Relaxed point defects in ZrC4Al4 (P-3m1)

Each is one defect in a periodic cell, named by the atoms that it adds and removes. Nearby atoms may have rearranged, and its site needn't be the most stable one. Unless it was free, the lattice is the bulk crystal's, which may come from another functional.

One C vacancy (Al36C35Zr9, charge +2), loosely relaxed in r2SCAN:
80
Lattice="10.0406 0 0 5.0203 8.6954 0 0 0 10.9573" pbc="T T T"
Zr 8.382 8.687 0.018
Zr 11.697 8.689 0.007
C 3.332 3.853 1.35
C 1.652 0.966 1.381
C 5.01 0.962 1.363
C 8.369 0.961 1.377
C 10.035 3.84 1.382
C 6.694 3.854 1.35
C 5.013 6.765 1.354
C 8.356 6.756 1.37
C 11.709 6.755 1.37
Al 3.334 1.938 2.297
Al 6.697 1.939 2.294
Al 10.032 1.926 2.266
Al 5.017 4.833 2.293
Al 8.368 4.822 2.297
Al 11.712 4.823 2.293
Al 6.681 7.729 2.299
Al 10.039 7.724 2.306
Al 13.393 7.725 2.294
C 3.331 1.945 4.227
C 6.702 1.945 4.224
C 5.019 4.827 4.219
C 8.361 4.813 4.227
C 11.718 4.81 4.223
C 6.677 7.731 4.232
C 10.035 7.724 4.227
C 13.404 7.727 4.227
Al 1.727 0.931 4.616
Al 8.309 0.929 4.615
Al 5.019 0.951 4.567
Al 3.358 3.872 4.567
Al 6.682 3.873 4.565
Al 10.038 3.933 4.609
Al 5.022 6.749 4.569
Al 8.37 6.764 4.56
Al 11.703 6.767 4.563
Al 3.363 1.951 6.4
Al 6.673 1.951 6.402
Al 5.02 4.831 6.397
Al 8.34 4.839 6.397
Al 11.739 4.838 6.398
Al 6.687 7.703 6.394
Al 10.038 7.727 6.386
Al 13.394 7.703 6.4
C 1.672 0.968 6.684
C 5.02 0.965 6.714
C 8.369 0.969 6.685
Al 10.04 1.932 6.749
C 3.353 3.871 6.719
C 6.69 3.87 6.72
C 10.041 3.865 6.68
C 5.022 6.759 6.718
C 8.369 6.766 6.715
C 11.713 6.767 6.713
Al 5.018 0.958 8.646
Al 3.349 3.863 8.643
Al 6.684 3.866 8.644
Al 5.022 6.755 8.641
Al 8.365 6.765 8.646
Al 11.71 6.769 8.644
Al 1.713 0.942 8.652
Al 8.327 0.942 8.652
Al 10.04 3.908 8.65
C 10.043 1.936 9.478
C 3.351 1.929 9.567
C 6.7 1.926 9.569
C 5.021 4.835 9.578
C 8.378 4.834 9.569
C 11.707 4.84 9.566
C 6.697 7.735 9.566
C 10.042 7.729 9.58
C 13.387 7.734 9.565
Zr 1.677 2.906 10.937
Zr 8.354 2.901 10.933
Zr 3.349 5.8 10.945
Zr 6.693 5.797 10.948
Zr 5.019 8.688 10.932
Zr 5.018 2.906 10.952
Zr 10.039 5.816 10.952

One Zr vacancy (Al36C36Zr8, charge -2), loosely relaxed in r2SCAN:
80
Lattice="10.0406 0 0 5.0203 8.6954 0 0 0 10.9573" pbc="T T T"
Zr 6.786 0.003 0.005
Zr 8.405 2.827 -0.001
Zr 5.012 2.895 0.039
Zr 3.399 5.872 0.011
C 5.017 0.972 1.392
C 8.288 1.007 1.438
C 3.356 3.856 1.39
C 6.683 3.855 1.392
C 10.037 3.853 1.368
C 5.02 6.668 1.439
C 8.355 6.76 1.369
C 11.713 6.759 1.363
C 1.749 1.005 1.45
Al 10.047 1.809 2.225
Al 6.599 7.783 2.227
Al 13.493 7.784 2.235
Al 3.355 1.931 2.305
Al 6.69 1.937 2.311
Al 5.032 4.815 2.311
Al 8.356 4.816 2.272
Al 11.737 4.811 2.271
Al 10.042 7.749 2.269
C 10.041 1.918 4.206
C 8.365 4.821 4.215
C 11.721 4.821 4.213
C 6.691 7.726 4.207
C 10.045 7.729 4.214
C 13.395 7.727 4.21
C 3.354 1.931 4.256
C 6.687 1.93 4.261
C 5.022 4.82 4.258
Al 1.681 0.96 4.541
Al 8.373 0.961 4.549
Al 10.048 3.848 4.523
Al 5.028 6.759 4.549
Al 8.367 6.762 4.526
Al 11.732 6.761 4.525
Al 5.026 0.967 4.574
Al 3.359 3.858 4.575
Al 6.695 3.857 4.576
Al 3.327 1.934 6.426
Al 6.693 1.932 6.425
Al 10.031 1.936 6.403
Al 5.011 4.847 6.428
Al 8.365 4.837 6.376
Al 11.7 4.837 6.377
Al 6.686 7.734 6.402
Al 10.033 7.728 6.378
Al 13.379 7.734 6.41
C 1.664 0.967 6.742
C 5.014 0.966 6.737
C 8.368 0.968 6.745
C 3.339 3.873 6.739
C 6.695 3.874 6.737
C 10.038 3.875 6.693
C 5.019 6.777 6.746
C 8.372 6.764 6.69
C 11.705 6.764 6.696
Al 10.027 3.879 8.641
Al 8.368 6.758 8.639
Al 11.704 6.764 8.647
Al 1.566 0.912 8.716
Al 5.018 0.945 8.681
Al 8.461 0.912 8.725
Al 3.323 3.882 8.681
Al 6.705 3.878 8.68
Al 5.012 6.884 8.727
C 10.041 2.027 9.514
C 6.77 7.689 9.511
C 13.311 7.69 9.502
C 3.347 1.934 9.59
C 6.704 1.933 9.585
C 5.023 4.841 9.583
C 8.377 4.841 9.558
C 11.704 4.838 9.562
C 10.041 7.722 9.559
Zr 11.661 2.822 10.941
Zr 10.045 5.8 10.914
Zr 8.271 8.688 10.947
Zr 6.655 5.871 10.951

One Zr vacancy (Al36C36Zr8, charge -3, atomic moments summing to 0.6 μB), loosely relaxed in r2SCAN:
80
Lattice="10.0406 0 0 5.0203 8.6954 0 0 0 10.9573" pbc="T T T"
Zr 6.789 0.001 0.005
Zr 5.011 2.895 0.047
Zr 3.401 5.878 0.009
C 1.747 1.007 1.447
C 5.015 0.973 1.394
C 8.284 1.01 1.437
C 3.355 3.856 1.393
C 6.682 3.857 1.396
C 10.036 3.854 1.368
C 5.017 6.669 1.436
C 8.355 6.76 1.37
C 11.712 6.759 1.363
Al 10.043 1.813 2.228
Al 6.595 7.786 2.23
Al 13.487 7.786 2.237
Al 3.349 1.931 2.309
Al 6.687 1.938 2.314
Al 5.028 4.82 2.315
Al 8.354 4.819 2.273
Al 11.733 4.814 2.271
Al 10.038 7.75 2.27
C 10.038 1.919 4.207
C 8.361 4.822 4.215
C 11.718 4.823 4.213
C 6.686 7.728 4.207
C 10.04 7.731 4.213
C 13.392 7.729 4.209
C 3.352 1.932 4.26
C 6.685 1.932 4.262
C 5.019 4.82 4.261
Al 1.676 0.962 4.544
Al 10.043 3.85 4.525
Al 8.361 6.765 4.527
Al 11.726 6.765 4.528
Al 5.022 0.969 4.576
Al 8.368 0.963 4.551
Al 3.354 3.86 4.577
Al 6.69 3.859 4.578
Al 5.023 6.761 4.551
Al 3.333 1.93 6.423
Al 6.699 1.929 6.423
Al 10.037 1.934 6.399
Al 5.017 4.844 6.427
Al 8.369 4.835 6.374
Al 11.705 4.835 6.376
Al 6.691 7.731 6.4
Al 10.037 7.726 6.376
Al 13.383 7.732 6.406
C 1.668 0.966 6.741
C 5.019 0.964 6.738
C 8.373 0.967 6.744
C 3.342 3.871 6.74
C 6.699 3.872 6.737
C 10.041 3.874 6.691
C 5.021 6.775 6.744
C 8.375 6.763 6.688
C 11.708 6.762 6.692
Al 10.031 3.876 8.637
Al 8.37 6.758 8.636
Al 11.71 6.763 8.641
Al 1.571 0.91 8.713
Al 5.023 0.943 8.681
Al 8.465 0.909 8.72
Al 3.327 3.878 8.682
Al 6.707 3.874 8.68
Al 5.015 6.881 8.722
C 10.042 2.026 9.516
C 6.773 7.686 9.512
C 13.313 7.689 9.502
C 3.349 1.933 9.592
C 6.706 1.932 9.585
C 5.025 4.841 9.585
C 8.377 4.84 9.555
C 11.704 4.839 9.559
C 10.043 7.72 9.555
Zr 11.656 2.82 10.942
Zr 10.048 5.801 10.906
Zr 8.269 8.684 10.947
Zr 8.405 2.828 10.956
Zr 6.658 5.873 10.953

One Al vacancy (Al35C36Zr9, charge -1), loosely relaxed in r2SCAN:
80
Lattice="10.0406 0 0 5.0203 8.6954 0 0 0 10.9573" pbc="T T T"
Zr 11.671 2.884 0.144
Zr 10.043 0.071 0.163
Zr 8.424 2.88 0.15
C 1.781 0.891 1.301
C 8.247 0.896 1.298
C 10.033 3.995 1.291
C 5.018 0.964 1.36
C 3.337 3.853 1.38
C 6.692 3.857 1.382
C 5.012 6.763 1.388
C 8.354 6.756 1.368
C 11.712 6.76 1.37
Al 3.349 1.898 2.284
Al 6.712 1.899 2.292
Al 5.022 4.833 2.293
Al 8.403 4.846 2.284
Al 11.679 4.848 2.287
Al 6.722 7.733 2.286
Al 10.037 7.714 2.284
Al 13.364 7.751 2.296
C 3.354 1.926 4.217
C 6.704 1.924 4.229
C 5.024 4.825 4.226
C 8.375 4.824 4.225
C 11.709 4.831 4.222
C 6.7 7.721 4.222
C 10.042 7.727 4.217
C 13.385 7.727 4.231
C 10.052 1.922 4.405
Al 1.661 0.973 4.465
Al 8.399 0.966 4.54
Al 10.054 3.836 4.519
Al 3.349 3.864 4.546
Al 5.029 0.96 4.56
Al 6.705 3.859 4.56
Al 5.024 6.764 4.555
Al 8.377 6.761 4.559
Al 11.716 6.762 4.563
Al 3.329 1.937 6.371
Al 6.689 1.931 6.406
Al 5.017 4.834 6.399
Al 8.369 4.836 6.394
Al 11.705 4.828 6.384
Al 6.688 7.743 6.372
Al 10.036 7.734 6.386
Al 13.384 7.735 6.394
Al 10.009 1.944 6.491
C 1.666 0.975 6.737
C 5.006 0.973 6.702
C 3.344 3.869 6.713
C 6.696 3.869 6.719
C 5.023 6.769 6.717
C 8.364 6.773 6.7
C 11.713 6.762 6.702
C 8.353 0.962 6.769
C 10.038 3.879 6.756
Al 5.006 0.973 8.634
Al 8.352 6.767 8.629
Al 11.718 6.759 8.632
Al 1.645 0.974 8.699
Al 8.36 0.964 8.707
Al 6.713 3.848 8.663
Al 3.316 3.85 8.658
Al 10.029 3.852 8.696
Al 5.017 6.801 8.659
C 10.037 7.725 9.516
C 3.348 1.936 9.554
C 6.68 1.936 9.56
C 10.035 1.932 9.621
C 5.024 4.837 9.581
C 8.362 4.845 9.564
C 11.718 4.839 9.567
C 6.701 7.728 9.553
C 13.385 7.717 9.559
Zr 5.027 2.897 10.949
Zr 6.699 5.802 10.929
Zr 10.044 5.813 10.895
Zr 13.383 5.815 10.939
Zr 8.374 8.692 10.925
Zr 11.697 8.693 10.936

One Al vacancy (Al35C36Zr9, charge -2, atomic moments summing to 0.5 μB), loosely relaxed in r2SCAN:
80
Lattice="10.0406 0 0 5.0203 8.6954 0 0 0 10.9573" pbc="T T T"
Zr 11.668 2.88 0.147
Zr 10.04 0.074 0.166
Zr 8.42 2.881 0.155
C 1.779 0.89 1.299
C 8.251 0.898 1.3
C 10.03 3.992 1.292
C 5.014 0.965 1.365
C 3.341 3.854 1.38
C 6.691 3.857 1.385
C 5.01 6.765 1.39
C 8.353 6.76 1.375
C 11.709 6.762 1.371
Al 3.342 1.899 2.29
Al 6.701 1.903 2.294
Al 5.019 4.838 2.297
Al 11.681 4.849 2.284
Al 8.392 4.854 2.285
Al 6.718 7.735 2.29
Al 10.031 7.718 2.285
Al 13.36 7.748 2.294
C 3.343 1.925 4.222
C 6.692 1.925 4.225
C 5.016 4.827 4.229
C 8.366 4.827 4.223
C 11.706 4.828 4.22
C 6.693 7.727 4.225
C 10.038 7.726 4.218
C 13.381 7.731 4.227
C 10.038 1.929 4.383
Al 1.655 0.974 4.506
Al 8.38 0.973 4.537
Al 10.039 3.847 4.52
Al 3.342 3.863 4.548
Al 5.019 0.963 4.561
Al 6.695 3.861 4.554
Al 5.018 6.767 4.554
Al 8.368 6.763 4.56
Al 11.711 6.764 4.561
Al 3.335 1.928 6.383
Al 6.697 1.929 6.392
Al 5.019 4.832 6.395
Al 8.373 4.828 6.384
Al 11.706 4.827 6.384
Al 6.693 7.741 6.38
Al 10.038 7.73 6.383
Al 13.387 7.735 6.389
Al 10.031 1.931 6.484
C 5.018 0.971 6.701
C 3.345 3.867 6.716
C 6.697 3.868 6.718
C 5.023 6.768 6.716
C 8.366 6.766 6.699
C 11.715 6.764 6.701
C 1.674 0.97 6.752
C 8.359 0.964 6.758
C 10.041 3.872 6.753
Al 5.017 0.974 8.632
Al 8.362 6.766 8.627
Al 11.724 6.764 8.63
Al 1.662 0.969 8.694
Al 8.368 0.962 8.696
Al 3.321 3.845 8.658
Al 6.717 3.842 8.66
Al 10.036 3.851 8.691
Al 5.022 6.803 8.657
C 10.043 7.725 9.513
C 3.356 1.938 9.568
C 6.683 1.936 9.559
C 10.039 1.933 9.622
C 5.025 4.84 9.583
C 8.363 4.846 9.564
C 11.722 4.841 9.573
C 6.707 7.719 9.559
C 13.39 7.715 9.56
Zr 3.35 -0.001 10.921
Zr 6.679 0.007 10.945
Zr 5.026 2.889 10.943
Zr 6.709 5.802 10.919
Zr 10.05 5.808 10.897
Zr 13.391 5.816 10.927

One interstitial C atom (Al36C37Zr9, charge +2), loosely relaxed in r2SCAN:
82
Lattice="10.0406 0 0 5.0203 8.6954 0 0 0 10.9573" pbc="T T T"
Zr 10.061 5.812 0.042
Zr 5.053 8.615 0.018
Zr 11.705 8.68 0.041
Zr 8.395 8.669 0.063
C 1.639 0.983 1.409
C 4.996 0.976 1.382
C 10.035 3.824 1.428
C 3.335 3.858 1.358
C 6.699 3.881 1.371
C 11.706 6.723 1.392
C 5.037 6.75 1.364
C 8.37 6.764 1.407
C 8.346 0.928 1.618
Al 10.058 1.93 2.228
Al 6.534 2.038 2.238
Al 13.404 7.493 2.24
Al 3.316 1.94 2.297
Al 5.019 4.81 2.274
Al 8.386 4.81 2.315
Al 11.705 4.763 2.3
Al 6.705 7.728 2.316
Al 10.04 7.706 2.314
Al 8.088 0.783 3.773
C 3.287 1.92 4.242
C 6.609 1.931 4.177
C 5.015 4.805 4.209
C 11.694 4.754 4.244
C 13.363 7.625 4.177
C 10.029 7.702 4.233
C 8.374 4.8 4.251
C 6.686 7.722 4.25
C 9.855 1.802 4.375
Al 4.961 0.927 4.523
Al 6.692 3.878 4.526
Al 5.049 6.721 4.529
Al 11.67 6.699 4.525
Al 3.35 3.845 4.574
Al 8.366 6.742 4.562
Al 1.711 0.906 4.706
Al 10.026 3.897 4.7
C 9.208 1.429 5.484
Al 6.674 1.959 6.248
Al 13.42 7.66 6.251
Al 3.426 1.936 6.429
Al 5.041 4.817 6.387
Al 8.358 4.838 6.419
Al 11.776 4.861 6.424
Al 6.715 7.679 6.424
Al 10.058 7.715 6.377
C 8.571 1.059 6.594
C 5.1 0.945 6.713
C 6.721 3.838 6.701
C 3.377 3.858 6.718
C 5.032 6.759 6.699
C 8.394 6.753 6.742
C 11.753 6.804 6.709
C 1.78 0.93 6.778
C 10.084 3.934 6.774
Al 10.348 2.084 7.181
Al 6.7 3.832 8.635
Al 3.366 3.854 8.637
Al 5.02 6.747 8.636
Al 1.856 0.822 8.717
Al 5.071 0.926 8.659
Al 8.369 0.932 8.721
Al 10.044 4.062 8.71
Al 8.389 6.747 8.677
Al 11.744 6.794 8.653
C 10.082 1.933 9.339
C 6.751 1.883 9.546
C 5.035 4.795 9.541
C 13.415 7.734 9.527
C 3.391 1.888 9.572
C 8.371 4.806 9.585
C 11.74 4.835 9.559
C 6.708 7.674 9.58
C 10.073 7.7 9.595
Zr 1.702 2.881 10.906
Zr 5.011 2.891 10.89
Zr 8.357 2.941 10.934
Zr 3.345 5.744 10.911
Zr 6.704 5.776 10.955

One interstitial C atom (Al36C37Zr9, charge +4), loosely relaxed in r2SCAN:
82
Lattice="10.0406 0 0 5.0203 8.6954 0 0 0 10.9573" pbc="T T T"
Zr 5.022 2.903 0.005
C 1.667 0.96 1.311
C 5.011 0.954 1.347
C 8.364 0.957 1.313
C 3.338 3.86 1.35
C 6.69 3.862 1.347
C 5.01 6.759 1.317
C 10.035 3.84 1.4
C 8.341 6.77 1.402
C 11.723 6.77 1.406
Al 10.039 1.898 2.179
Al 6.659 7.741 2.175
Al 13.411 7.74 2.176
Al 3.346 1.935 2.293
Al 6.693 1.933 2.289
Al 5.018 4.832 2.289
Al 8.356 4.827 2.295
Al 11.721 4.83 2.296
Al 10.038 7.732 2.301
C 10.039 1.515 4.138
C 6.336 7.934 4.128
C 13.734 7.928 4.139
C 15.051 8.683 4.065
C 3.382 1.951 4.222
C 6.648 1.952 4.218
C 5.017 4.776 4.221
C 8.339 4.815 4.232
C 11.731 4.818 4.234
C 10.037 7.747 4.237
Al 5.018 0.987 4.588
Al 6.67 3.849 4.582
Al 3.364 3.851 4.585
Al 10.038 3.911 4.607
Al 8.394 6.744 4.607
Al 11.688 6.747 4.605
Al 1.824 1.052 4.709
Al 8.211 1.059 4.711
Al 5.024 6.578 4.712
Al 8.345 4.821 6.4
Al 11.734 4.823 6.397
Al 10.041 7.749 6.396
Al 3.396 1.96 6.495
Al 6.641 1.961 6.497
Al 5.019 4.769 6.493
Al 10.04 1.914 6.612
Al 6.675 7.741 6.623
Al 13.407 7.742 6.613
C 1.698 0.984 6.729
C 5.021 0.961 6.744
C 8.344 0.986 6.73
C 3.342 3.869 6.742
C 6.7 3.869 6.743
C 10.041 3.855 6.675
C 5.022 6.734 6.729
C 8.353 6.773 6.674
C 11.734 6.776 6.674
Al 10.041 3.877 8.643
Al 8.382 6.759 8.645
Al 11.705 6.761 8.642
Al 1.711 0.987 8.673
Al 5.017 0.955 8.667
Al 8.332 0.986 8.672
Al 3.337 3.864 8.665
Al 6.699 3.866 8.665
Al 5.021 6.721 8.67
C 10.044 1.941 9.509
C 6.704 7.727 9.502
C 13.39 7.727 9.508
C 3.353 1.938 9.571
C 6.693 1.938 9.573
C 5.022 4.829 9.576
C 8.382 4.842 9.571
C 11.705 4.846 9.565
C 10.05 7.715 9.564
Zr 6.679 0.019 10.945
Zr 1.688 2.904 10.947
Zr 8.35 2.9 10.94
Zr 3.354 5.78 10.932
Zr 6.689 5.786 10.937
Zr 10.043 5.796 10.945
Zr 5.019 8.691 10.871
Zr 3.356 0.015 10.956

One interstitial C atom (Al36C37Zr9, charge -1, atomic moments summing to 0.5 μB), loosely relaxed in r2SCAN:
82
Lattice="10.0406 0 0 5.0203 8.6954 0 0 0 10.9573" pbc="T T T"
Zr 8.365 2.877 0.005
Zr 6.712 5.793 0.014
Zr 10.054 5.762 0.012
Zr 5.013 8.682 0.009
Zr 8.355 8.694 0.021
C 8 0.729 1.252
C 1.779 0.994 1.41
C 4.987 0.953 1.386
C 6.717 3.827 1.39
C 3.379 3.863 1.369
C 10.132 3.915 1.406
C 8.358 6.744 1.392
C 11.7 6.716 1.387
C 5.017 6.766 1.389
C 9.029 1.305 1.783
Al 3.402 1.91 2.298
Al 6.529 1.935 2.309
Al 5.032 4.817 2.302
Al 8.408 4.801 2.318
Al 11.746 4.861 2.297
Al 13.331 7.544 2.312
Al 10.037 7.707 2.305
Al 6.701 7.753 2.318
Al 10.492 2.178 2.481
C 3.375 1.921 4.236
C 6.72 1.908 4.216
C 5.035 4.816 4.23
C 8.38 4.813 4.247
C 11.736 4.824 4.235
C 6.705 7.717 4.246
C 10.043 7.708 4.235
C 13.399 7.725 4.216
C 10.127 1.96 4.343
Al 8.428 0.975 4.533
Al 1.729 0.935 4.629
Al 5.042 0.941 4.583
Al 6.712 3.846 4.564
Al 3.365 3.852 4.567
Al 10.059 3.893 4.628
Al 8.373 6.745 4.572
Al 5.035 6.753 4.566
Al 11.721 6.759 4.581
Al 3.377 1.924 6.407
Al 6.723 1.908 6.393
Al 10.08 1.93 6.419
Al 5.039 4.817 6.393
Al 8.368 4.817 6.413
Al 11.743 4.824 6.406
Al 6.704 7.701 6.412
Al 10.043 7.706 6.405
Al 13.403 7.726 6.391
C 1.713 0.942 6.745
C 5.045 0.947 6.707
C 8.402 0.961 6.711
C 6.707 3.843 6.718
C 3.369 3.853 6.718
C 10.06 3.873 6.744
C 5.031 6.747 6.713
C 8.374 6.743 6.73
C 11.73 6.755 6.701
Al 5.007 0.946 8.629
Al 8.366 0.932 8.643
Al 3.354 3.841 8.639
Al 5.021 6.746 8.646
Al 11.716 6.723 8.624
Al 1.684 0.924 8.666
Al 6.7 3.833 8.651
Al 10.035 3.848 8.665
Al 8.368 6.739 8.663
C 6.681 1.904 9.523
C 10.012 7.676 9.512
C 13.381 7.676 9.507
C 3.354 1.91 9.553
C 10.034 1.897 9.579
C 5.027 4.806 9.559
C 8.358 4.794 9.585
C 11.718 4.804 9.555
C 6.687 7.694 9.575
Zr 1.699 2.892 10.941
Zr 5.025 2.882 10.925
Zr 3.361 5.791 10.905
Zr 11.622 8.627 10.852

One interstitial Zr atom (Al36C36Zr10, charge +4), loosely relaxed in r2SCAN:
82
Lattice="10.0406 0 0 5.0203 8.6954 0 0 0 10.9573" pbc="T T T"
Zr 10.004 5.773 0.009
C 1.473 0.868 1.227
C 8.341 0.927 1.312
C 6.66 3.842 1.336
C 10.003 3.834 1.299
C 8.327 6.746 1.302
C 11.687 6.738 1.3
C 4.981 6.761 1.302
C 5.003 0.976 1.36
C 3.349 3.812 1.371
Zr 3.111 1.745 2.247
Al 6.812 1.82 2.175
Al 9.973 1.893 2.236
Al 4.99 4.991 2.175
Al 6.629 7.691 2.23
Al 8.343 4.82 2.273
Al 11.692 4.791 2.271
Al 10.007 7.717 2.264
Al 13.36 7.716 2.258
Al 5.047 2.921 3.529
C 6.623 1.986 4.147
C 5.03 4.75 4.147
C 10.04 1.935 4.175
C 11.667 4.844 4.199
C 8.406 4.855 4.198
C 6.699 7.738 4.169
C 10.028 7.685 4.194
C 13.364 7.716 4.189
C 3.458 2.007 4.325
Al 8.36 0.965 4.538
Al 10.036 3.863 4.536
Al 5.016 6.767 4.536
Al 8.363 6.765 4.535
Al 11.693 6.752 4.537
Al 1.635 0.954 4.63
Al 5.065 0.799 4.707
Al 3.221 3.992 4.709
Al 6.842 3.953 4.692
Al 13.367 7.721 6.342
Al 10.021 1.939 6.37
Al 3.369 1.953 6.445
Al 8.408 4.856 6.417
Al 11.653 4.853 6.44
Al 6.69 7.718 6.372
Al 10.027 7.671 6.44
Al 6.69 1.938 6.478
Al 5.022 4.831 6.482
C 5.035 0.936 6.709
C 1.676 0.973 6.655
C 8.355 0.966 6.654
C 3.326 3.902 6.714
C 6.709 3.878 6.7
C 10.03 3.853 6.696
C 5.012 6.762 6.655
C 8.35 6.765 6.693
C 11.709 6.765 6.703
Al 1.651 0.957 8.566
Al 5.009 0.956 8.619
Al 8.335 0.957 8.583
Al 3.326 3.859 8.627
Al 6.683 3.854 8.628
Al 9.983 3.859 8.604
Al 4.99 6.739 8.587
Al 8.335 6.703 8.598
Al 11.675 6.741 8.617
C 3.324 1.914 9.495
C 6.674 1.915 9.516
C 10.014 1.915 9.506
C 4.993 4.818 9.521
C 8.334 4.81 9.535
C 11.69 4.806 9.543
C 6.667 7.714 9.506
C 10.004 7.722 9.537
C 13.344 7.709 9.533
Zr 11.606 2.881 10.779
Zr 8.32 8.608 10.751
Zr 15 8.656 10.835
Zr 4.995 2.882 10.899
Zr 8.329 2.899 10.908
Zr 6.677 5.772 10.899
Zr 13.333 5.791 10.887
Zr 11.692 8.657 10.876

One interstitial Al atom (Al37C36Zr9, charge +1), relaxed in r2SCAN:
82
Lattice="10.0406 0 0 5.0203 8.6954 0 0 0 10.9573" pbc="T T T"
Zr 5.022 2.902 0.02
Zr 15.055 8.69 0.05
C 1.653 0.979 1.412
C 5.012 0.977 1.379
C 8.373 0.974 1.418
C 3.336 3.886 1.375
C 6.692 3.886 1.372
C 10.038 3.921 1.361
C 5.013 6.799 1.424
C 8.414 6.757 1.356
C 11.659 6.755 1.367
Al 10.032 2.141 2.199
Al 6.871 7.623 2.193
Al 13.207 7.627 2.193
Al 3.342 1.934 2.301
Al 6.693 1.932 2.298
Al 5.019 4.838 2.3
Al 8.366 4.834 2.284
Al 11.713 4.838 2.286
Al 10.041 7.732 2.287
Al 5.019 8.685 3.389
C 10.037 1.823 4.157
C 3.373 1.948 4.238
C 6.658 1.95 4.235
C 5.018 4.791 4.235
C 8.356 4.824 4.221
C 11.717 4.826 4.224
C 10.037 7.735 4.227
C 6.606 7.777 4.155
C 13.473 7.778 4.156
Al 5.018 0.973 4.569
Al 3.351 3.86 4.57
Al 6.686 3.859 4.569
Al 10.04 3.852 4.567
Al 8.357 6.767 4.569
Al 11.724 6.768 4.567
Al 1.79 1.029 4.702
Al 8.245 1.034 4.701
Al 5.023 6.621 4.706
Al 8.365 4.825 6.384
Al 11.717 4.826 6.38
Al 10.042 7.73 6.38
Al 10.041 1.922 6.509
Al 3.389 1.954 6.46
Al 6.651 1.954 6.461
Al 5.02 4.776 6.465
Al 6.691 7.727 6.519
Al 13.392 7.728 6.509
C 1.691 0.971 6.726
C 5.022 0.953 6.735
C 8.353 0.972 6.723
C 3.339 3.866 6.729
C 6.705 3.866 6.729
C 10.043 3.852 6.685
C 5.023 6.742 6.726
C 8.363 6.764 6.69
C 11.724 6.765 6.688
Al 10.042 3.864 8.634
Al 8.37 6.75 8.637
Al 11.71 6.75 8.635
Al 1.671 0.963 8.672
Al 5.02 0.959 8.658
Al 8.372 0.961 8.667
Al 3.345 3.867 8.655
Al 6.691 3.867 8.653
Al 5.016 6.753 8.672
C 6.707 1.917 9.546
C 10.044 1.92 9.525
C 5.022 4.81 9.536
C 8.371 4.807 9.534
C 11.718 4.812 9.531
C 6.696 7.711 9.524
C 10.046 7.712 9.543
C 13.388 7.714 9.523
C 3.347 1.917 9.553
Zr 3.363 0.011 10.912
Zr 6.672 0.013 10.902
Zr 1.693 2.917 10.911
Zr 8.347 2.912 10.901
Zr 3.35 5.787 10.918
Zr 6.686 5.784 10.916
Zr 10.04 5.795 10.929

C in place of one Zr atom (Al36C37Zr8, charge -2), loosely relaxed in r2SCAN:
81
Lattice="10.0406 0 0 5.0203 8.6954 0 0 0 10.9573" pbc="T T T"
Zr 5.015 2.895 -0.001
Zr 8.415 2.897 0.058
Zr 6.713 5.837 0.058
Zr 6.673 0.087 0.177
Zr 3.416 5.753 0.179
C 1.753 1.019 1.441
C 5.035 0.984 1.401
C 3.379 3.873 1.398
C 6.703 3.867 1.418
C 10.045 3.861 1.395
C 8.353 6.771 1.384
C 11.714 6.769 1.384
C 8.281 1.01 1.458
C 5.013 6.674 1.456
Al 10.059 1.817 2.253
Al 3.348 1.939 2.319
Al 8.37 4.835 2.311
Al 11.709 4.794 2.309
Al 9.995 7.744 2.31
Al 6.594 7.817 2.258
Al 13.481 7.792 2.285
Al 6.697 1.982 2.36
Al 5.069 4.814 2.358
C 10.044 1.926 4.222
C 8.365 4.832 4.234
C 11.723 4.824 4.227
C 6.688 7.739 4.221
C 10.036 7.741 4.227
C 13.395 7.737 4.243
C 3.36 1.941 4.26
C 6.691 1.941 4.287
C 5.028 4.829 4.283
Al 10.039 3.859 4.542
Al 8.357 6.77 4.543
Al 11.721 6.771 4.542
Al 1.685 0.977 4.558
Al 5.022 0.982 4.589
Al 8.374 0.974 4.568
Al 3.361 3.863 4.585
Al 6.701 3.872 4.604
Al 5.028 6.771 4.57
Al 3.345 1.935 6.438
Al 6.698 1.937 6.42
Al 10.057 1.942 6.387
Al 5.022 4.838 6.419
Al 8.38 4.843 6.379
Al 11.715 4.825 6.352
Al 6.707 7.744 6.385
Al 10.033 7.741 6.355
Al 13.385 7.732 6.412
C 1.676 0.972 6.75
C 5.028 0.971 6.747
C 3.348 3.877 6.743
C 10.047 3.881 6.697
C 8.381 6.769 6.694
C 11.698 6.76 6.663
C 8.381 0.977 6.759
C 6.707 3.879 6.755
C 5.031 6.778 6.761
Al 10.04 3.91 8.637
Al 11.499 6.646 8.564
Al 8.408 6.747 8.635
Al 1.58 0.909 8.708
Al 5.045 0.928 8.682
Al 8.479 1.181 8.672
Al 3.316 3.909 8.676
Al 6.729 3.889 8.69
Al 5.269 6.749 8.677
C 13.065 7.551 9.265
C 10.069 2.1 9.531
C 6.859 7.669 9.532
C 3.352 1.945 9.603
C 6.722 1.929 9.618
C 8.382 4.842 9.578
C 5.018 4.852 9.615
C 11.705 4.861 9.57
C 10.061 7.716 9.571
C 14.031 8.087 9.882
Zr 3.24 0.003 10.935
Zr 11.651 2.819 10.927
Zr 10.085 5.822 10.942
